Relaxed structures: β-Al1.25Ga0.75O3/β-AlGaO3 on β-Al1.5Ga0.5O3(−201)

Each layer is strained to the substrate's lattice, and an alloy is one ordered cell. In a superlattice, the layers' middles were held while the interfaces relaxed.

A superlattice of the two layers (Al27Ga21O72), relaxed in r2SCAN:
120
Lattice="14.3252 0 0 0 2.942 0 5.8381 0 27.7322" pbc="T T T"
Al 2.25 1.471 0.007
Al 12.075 1.471 0.029
O 3.19 0 0.966
O 12.753 0 0.993
O 5.492 1.471 0.986
O 10.399 1.471 0.976
O 8.045 0 1.177
O 0.819 1.471 1.222
Al 14.334 0 1.78
Ga 7.14 1.471 1.78
Ga 3.376 0 2.817
Ga 10.533 1.471 2.832
O 9.633 0 3.43
O 2.483 1.471 3.406
O 4.995 0 3.65
O 14.477 0 3.582
O 7.291 1.471 3.641
O 12.177 1.471 3.616
Al 8.219 0 4.613
Al 12.828 0 4.576
Al 1.096 1.471 4.614
Al 5.614 1.471 4.63
O 1.774 0 5.585
O 6.553 0 5.586
O 8.857 1.471 5.6
O 13.759 1.471 5.564
O 11.412 0 5.78
O 4.171 1.471 5.833
Al 3.354 0 6.384
Ga 10.509 1.471 6.386
Ga 6.735 0 7.436
Ga 13.893 1.471 7.426
O 12.993 0 8.029
O 5.839 1.471 8.016
O 3.507 0 8.187
O 10.652 1.471 8.247
O 15.534 1.471 8.218
O 8.355 0 8.259
Al 11.579 0 9.222
Al 16.185 0 9.18
Al 4.451 1.471 9.217
Al 8.974 1.471 9.238
O 5.129 0 10.188
O 9.911 0 10.199
O 2.792 1.471 10.168
O 12.219 1.471 10.205
O 14.771 0 10.387
O 7.529 1.471 10.44
Al 6.707 0 10.982
Ga 13.869 1.471 10.995
Ga 2.921 1.471 12.029
Ga 10.103 0 12.052
O 16.353 0 12.635
O 9.202 1.471 12.641
O 6.849 0 12.784
O 11.738 0 12.848
O 4.557 1.471 12.827
O 14.027 1.471 12.856
Al 5.199 0 13.795
Al 14.953 0 13.839
Al 7.776 1.471 13.804
Al 12.366 1.471 13.83
O 8.408 0 14.794
O 13.292 0 14.809
O 6.126 1.471 14.776
O 15.589 1.471 14.818
O 3.798 0 15.007
O 10.947 1.471 15.017
Ga 10.041 0 15.618
Ga 17.23 1.471 15.62
Ga 6.293 1.471 16.642
Ga 13.455 0 16.667
O 5.398 0 17.257
O 12.558 1.471 17.269
O 10.221 0 17.479
O 15.093 0 17.47
O 7.927 1.471 17.461
O 17.389 1.471 17.481
Al 8.559 0 18.448
Al 3.99 0 18.463
Al 11.152 1.471 18.463
Al 15.725 1.471 18.451
O 11.784 0 19.447
O 16.651 0 19.432
O 4.622 1.471 19.447
O 9.489 1.471 19.432
O 7.154 0 19.649
O 14.317 1.471 19.649
Ga 13.421 0 20.258
Ga 6.258 1.471 20.258
Ga 16.817 0 21.292
Ga 9.655 1.471 21.292
O 8.759 0 21.902
O 15.921 1.471 21.902
O 13.587 0 22.118
O 18.453 0 22.104
O 6.424 1.471 22.118
O 11.291 1.471 22.104
Al 7.351 0 23.099
Al 11.923 0 23.087
Al 14.518 1.471 23.105
Al 19.086 1.471 23.087
O 5.689 0 24.064
O 15.151 0 24.088
O 7.981 1.471 24.086
O 12.852 1.471 24.073
O 10.516 0 24.286
O 17.679 1.471 24.284
Ga 16.789 0 24.906
Ga 9.619 1.471 24.894
Ga 5.844 0 25.92
Ga 13.02 1.471 25.933
O 12.118 0 26.541
O 19.278 1.471 26.522
O 14.663 1.471 26.738
O 7.464 0 26.759
O 16.966 0 26.766
O 9.768 1.471 26.754
Al 10.696 0 27.726
Al 15.303 0 27.717
